Relaxed structures: Pnnm FeP2(010) on C2/m Ga2O3(100)

4 cells of FeP2(010) on 3 of Ga2O3(100), with [101] along [001]; the film is strained by +4.0% and −4.5% in the plane and +0.4% along its normal. The learned potential PET-MAD placed the film on the substrate, for up to three pairs of terminations. DFT then relaxed up to 6 Å on each side of the interface, with the rest of the substrate held and the rest of the film rigid, and the same atoms of each slab alone.

The interface (32 Fe, 48 Ga, 72 O and 64 P atoms), relaxed in r2SCAN+rVV10:
216
Lattice="0 5.807 0 -9.119 0 0 0 0 60.48" pbc="T T F"
O -7.601 1.219 7.632
O -4.562 1.219 7.632
O -1.522 1.219 7.632
O -7.599 4.522 7.65
O -4.56 4.522 7.65
O -1.52 4.522 7.65
Ga -6.081 5.777 7.909
Ga -3.042 5.777 7.909
Ga -0.002 5.777 7.909
Ga -7.6 2.866 8.509
Ga -4.56 2.866 8.509
Ga -1.52 2.866 8.509
O -6.08 2.854 9.571
O -3.04 2.854 9.571
O -0.001 2.854 9.571
O -6.079 5.8 9.8
O -3.04 5.8 9.8
O 0 5.8 9.8
Ga -7.599 5.769 10.814
Ga -4.559 5.769 10.814
Ga -1.52 5.769 10.814
Ga -6.081 2.958 11.52
Ga -3.042 2.958 11.52
Ga -0.002 2.958 11.52
O -7.6 1.573 11.725
O -4.561 1.573 11.725
O -1.521 1.573 11.725
O -7.601 4.153 11.655
O -4.561 4.153 11.655
O -1.522 4.153 11.655
O -6.079 2.749 13.544
O -3.04 2.749 13.544
O 0 2.749 13.544
O -6.079 0.141 13.632
O -3.04 0.141 13.632
O 0 0.141 13.632
Ga -7.599 1.353 13.712
Ga -4.559 1.353 13.712
Ga -1.52 1.353 13.712
Ga -6.079 4.341 14.519
Ga -3.04 4.341 14.519
Ga 0 4.341 14.519
O -7.599 1.485 15.642
O -4.559 1.485 15.642
O -1.52 1.485 15.642
O -7.599 4.299 15.558
O -4.559 4.299 15.558
O -1.52 4.299 15.558
Ga -6.079 1.442 16.681
Ga -3.04 1.442 16.681
Ga 0 1.442 16.681
Ga -7.599 4.431 17.488
Ga -4.559 4.431 17.488
Ga -1.52 4.431 17.488
O -6.079 5.643 17.568
O -3.04 5.643 17.568
O 0 5.643 17.568
O -6.079 3.035 17.656
O -3.04 3.035 17.656
O 0 3.035 17.656
O -7.599 4.206 19.485
O -4.559 4.206 19.485
O -1.52 4.206 19.485
O -7.599 1.599 19.573
O -4.559 1.599 19.573
O -1.52 1.599 19.573
Ga -6.079 2.811 19.653
Ga -3.04 2.811 19.653
Ga 0 2.811 19.653
Ga -7.599 5.799 20.461
Ga -4.559 5.799 20.461
Ga -1.52 5.799 20.461
O -6.079 5.756 21.499
O -3.04 5.756 21.499
O 0 5.756 21.499
O -6.079 2.943 21.583
O -3.04 2.943 21.583
O 0 2.943 21.583
Ga -7.599 2.9 22.622
Ga -4.559 2.9 22.622
Ga -1.52 2.9 22.622
Ga -6.079 0.081 23.43
Ga -3.04 0.081 23.43
Ga 0 0.081 23.43
O -7.599 1.293 23.51
O -4.559 1.293 23.51
O -1.52 1.293 23.51
O -7.599 4.492 23.598
O -4.559 4.492 23.598
O -1.52 4.492 23.598
O -6.09 3.075 25.44
O -9.088 5.671 25.444
O -6.086 5.681 25.43
O -3.062 5.652 25.414
O -9.085 3.075 25.538
O -3.055 3.064 25.478
Ga -7.58 4.289 25.595
Ga -4.571 4.266 25.591
Ga -1.521 4.252 25.572
Ga -3.038 1.447 26.338
Ga -6.122 1.497 26.347
Ga -9.087 1.462 26.422
O -4.591 1.514 27.342
O -1.528 1.419 27.353
O -7.565 1.465 27.482
O -1.548 4.347 27.469
O -7.494 4.352 27.576
O -4.619 4.351 27.551
Ga -3.048 4.266 28.534
Ga 0.001 4.293 28.452
Ga -6.047 4.66 28.651
O -3.064 0.166 29.177
Ga -4.428 1.451 29.21
Ga -1.526 1.335 29.295
O -0.121 2.697 29.301
O -9.084 0.057 29.372
Ga -7.781 1.41 29.474
O -3.046 2.687 29.486
O -6.029 0.503 29.558
O -5.793 3.359 30.063
P -1.436 0.835 31.733
P -5.97 3.734 31.664
P -8.154 2.199 31.776
P -3.547 5.133 31.755
Fe -7.867 4.304 32.526
Fe -5.548 5.725 32.494
Fe -3.317 1.427 32.621
Fe -1.005 2.844 32.572
P -5.244 2.145 33.104
P -7.47 0.662 33.213
P -0.666 5.044 33.161
P -2.928 3.602 33.251
P -7.545 3.596 34.543
P -5.221 5.05 34.527
P -2.984 0.696 34.591
P -0.675 2.143 34.565
Fe -5.625 2.927 35.23
Fe -1.053 0.01 35.264
Fe -7.879 1.435 35.275
Fe -3.321 4.341 35.302
P -5.964 0.758 36.005
P -3.714 2.215 36.038
P -1.408 3.662 36.029
P -8.263 5.108 36.023
P -1.417 0.739 37.349
P -8.256 2.191 37.349
P -5.976 3.643 37.349
P -3.696 5.094 37.349
Fe -3.325 1.445 38.091
Fe -1.045 2.897 38.091
Fe -7.884 4.349 38.091
Fe -5.605 5.8 38.091
P -7.514 0.697 38.836
P -5.235 2.149 38.836
P -2.955 3.601 38.836
P -0.675 5.053 38.836
P -2.957 0.696 40.171
P -0.677 2.148 40.171
P -7.516 3.6 40.171
P -5.237 5.052 40.171
Fe -7.885 1.444 40.916
Fe -5.605 2.896 40.916
Fe -3.325 4.348 40.916
Fe -1.045 5.8 40.916
P -5.975 0.739 41.658
P -3.695 2.191 41.658
P -1.415 3.643 41.658
P -8.254 5.095 41.658
P -1.417 0.739 42.994
P -8.256 2.191 42.994
P -5.976 3.643 42.994
P -3.696 5.094 42.994
Fe -3.325 1.445 43.737
Fe -1.045 2.897 43.737
Fe -7.884 4.349 43.737
Fe -5.605 5.8 43.737
P -7.514 0.697 44.482
P -5.235 2.149 44.482
P -2.955 3.601 44.482
P -0.675 5.053 44.482
P -2.957 0.696 45.816
P -0.677 2.148 45.816
P -7.516 3.6 45.816
P -5.237 5.052 45.816
Fe -7.885 1.444 46.561
Fe -5.605 2.896 46.561
Fe -3.325 4.348 46.561
Fe -1.045 5.8 46.561
P -5.975 0.739 47.303
P -3.695 2.191 47.303
P -1.415 3.643 47.303
P -8.254 5.095 47.303
P -1.417 0.755 48.62
P -8.256 2.207 48.62
P -5.976 3.659 48.62
P -3.696 5.111 48.62
Fe -3.319 1.443 49.36
Fe -1.039 2.895 49.36
Fe -7.879 4.346 49.36
Fe -5.599 5.798 49.36
P -7.516 0.685 50.083
P -5.236 2.136 50.083
P -2.956 3.588 50.083
P -0.677 5.04 50.083
P -2.903 0.667 51.444
P -0.624 2.118 51.444
P -7.463 3.57 51.444
P -5.183 5.022 51.444
Fe -7.802 1.395 52.069
Fe -5.522 2.847 52.069
Fe -3.243 4.298 52.069
Fe -0.963 5.75 52.069
P -5.854 0.773 52.926
P -3.574 2.224 52.926
P -1.295 3.676 52.926
P -8.134 5.128 52.926

The strained slab of Pnnm FeP2(010) alone (32 Fe and 64 P atoms), relaxed in r2SCAN+rVV10:
96
Lattice="0 5.807 0 -9.119 0 0 0 0 34.56" pbc="T T F"
P -1.329 0.886 6.597
P -8.163 2.344 6.598
P -5.888 3.789 6.597
P -3.603 5.247 6.598
Fe -5.552 0.051 7.522
Fe -3.273 1.505 7.526
Fe -0.993 2.954 7.522
Fe -7.833 4.409 7.526
P -7.488 0.822 8.119
P -5.209 2.273 8.12
P -2.928 3.726 8.119
P -0.65 5.176 8.12
P -2.939 0.793 9.499
P -0.658 2.244 9.496
P -7.498 3.697 9.499
P -5.217 5.147 9.496
Fe -1.024 0.103 10.232
Fe -7.863 1.554 10.231
Fe -5.584 3.006 10.232
Fe -3.304 4.457 10.232
P -5.949 0.859 10.966
P -3.67 2.311 10.967
P -1.39 3.762 10.966
P -8.229 5.215 10.967
P -1.396 0.847 12.303
P -8.236 2.299 12.303
P -5.956 3.751 12.303
P -3.676 5.202 12.303
Fe -5.584 0.102 13.046
Fe -3.304 1.554 13.046
Fe -1.025 3.005 13.046
Fe -7.864 4.457 13.046
P -7.494 0.806 13.79
P -5.214 2.257 13.79
P -2.934 3.709 13.79
P -0.655 5.161 13.79
P -2.936 0.805 15.125
P -0.657 2.256 15.125
P -7.496 3.708 15.125
P -5.216 5.16 15.125
Fe -1.025 0.101 15.87
Fe -7.864 1.553 15.87
Fe -5.584 3.005 15.87
Fe -3.305 4.456 15.87
P -5.954 0.848 16.612
P -3.674 2.299 16.612
P -1.395 3.751 16.612
P -8.234 5.203 16.612
P -1.396 0.847 17.948
P -8.236 2.299 17.948
P -5.956 3.751 17.948
P -3.676 5.202 17.948
Fe -5.584 0.102 18.691
Fe -3.304 1.554 18.691
Fe -1.025 3.005 18.691
Fe -7.864 4.457 18.691
P -7.494 0.806 19.436
P -5.214 2.257 19.436
P -2.934 3.709 19.436
P -0.655 5.161 19.436
P -2.936 0.805 20.77
P -0.657 2.256 20.77
P -7.496 3.708 20.77
P -5.216 5.16 20.77
Fe -1.025 0.101 21.515
Fe -7.864 1.553 21.515
Fe -5.584 3.005 21.515
Fe -3.305 4.456 21.515
P -5.954 0.848 22.257
P -3.674 2.299 22.257
P -1.395 3.751 22.257
P -8.234 5.203 22.257
P -1.396 0.864 23.574
P -8.235 2.315 23.574
P -5.956 3.767 23.574
P -3.676 5.219 23.574
Fe -5.579 0.099 24.314
Fe -3.299 1.551 24.314
Fe -1.019 3.003 24.314
Fe -7.858 4.455 24.314
P -7.495 0.793 25.037
P -5.216 2.245 25.037
P -2.936 3.696 25.037
P -0.656 5.148 25.037
P -2.883 0.775 26.398
P -0.603 2.227 26.398
P -7.442 3.678 26.398
P -5.163 5.13 26.398
Fe -0.943 0.051 27.023
Fe -7.782 1.503 27.023
Fe -5.502 2.955 27.023
Fe -3.222 4.407 27.023
P -5.834 0.881 27.88
P -3.554 2.333 27.88
P -1.274 3.784 27.88
P -8.114 5.236 27.88
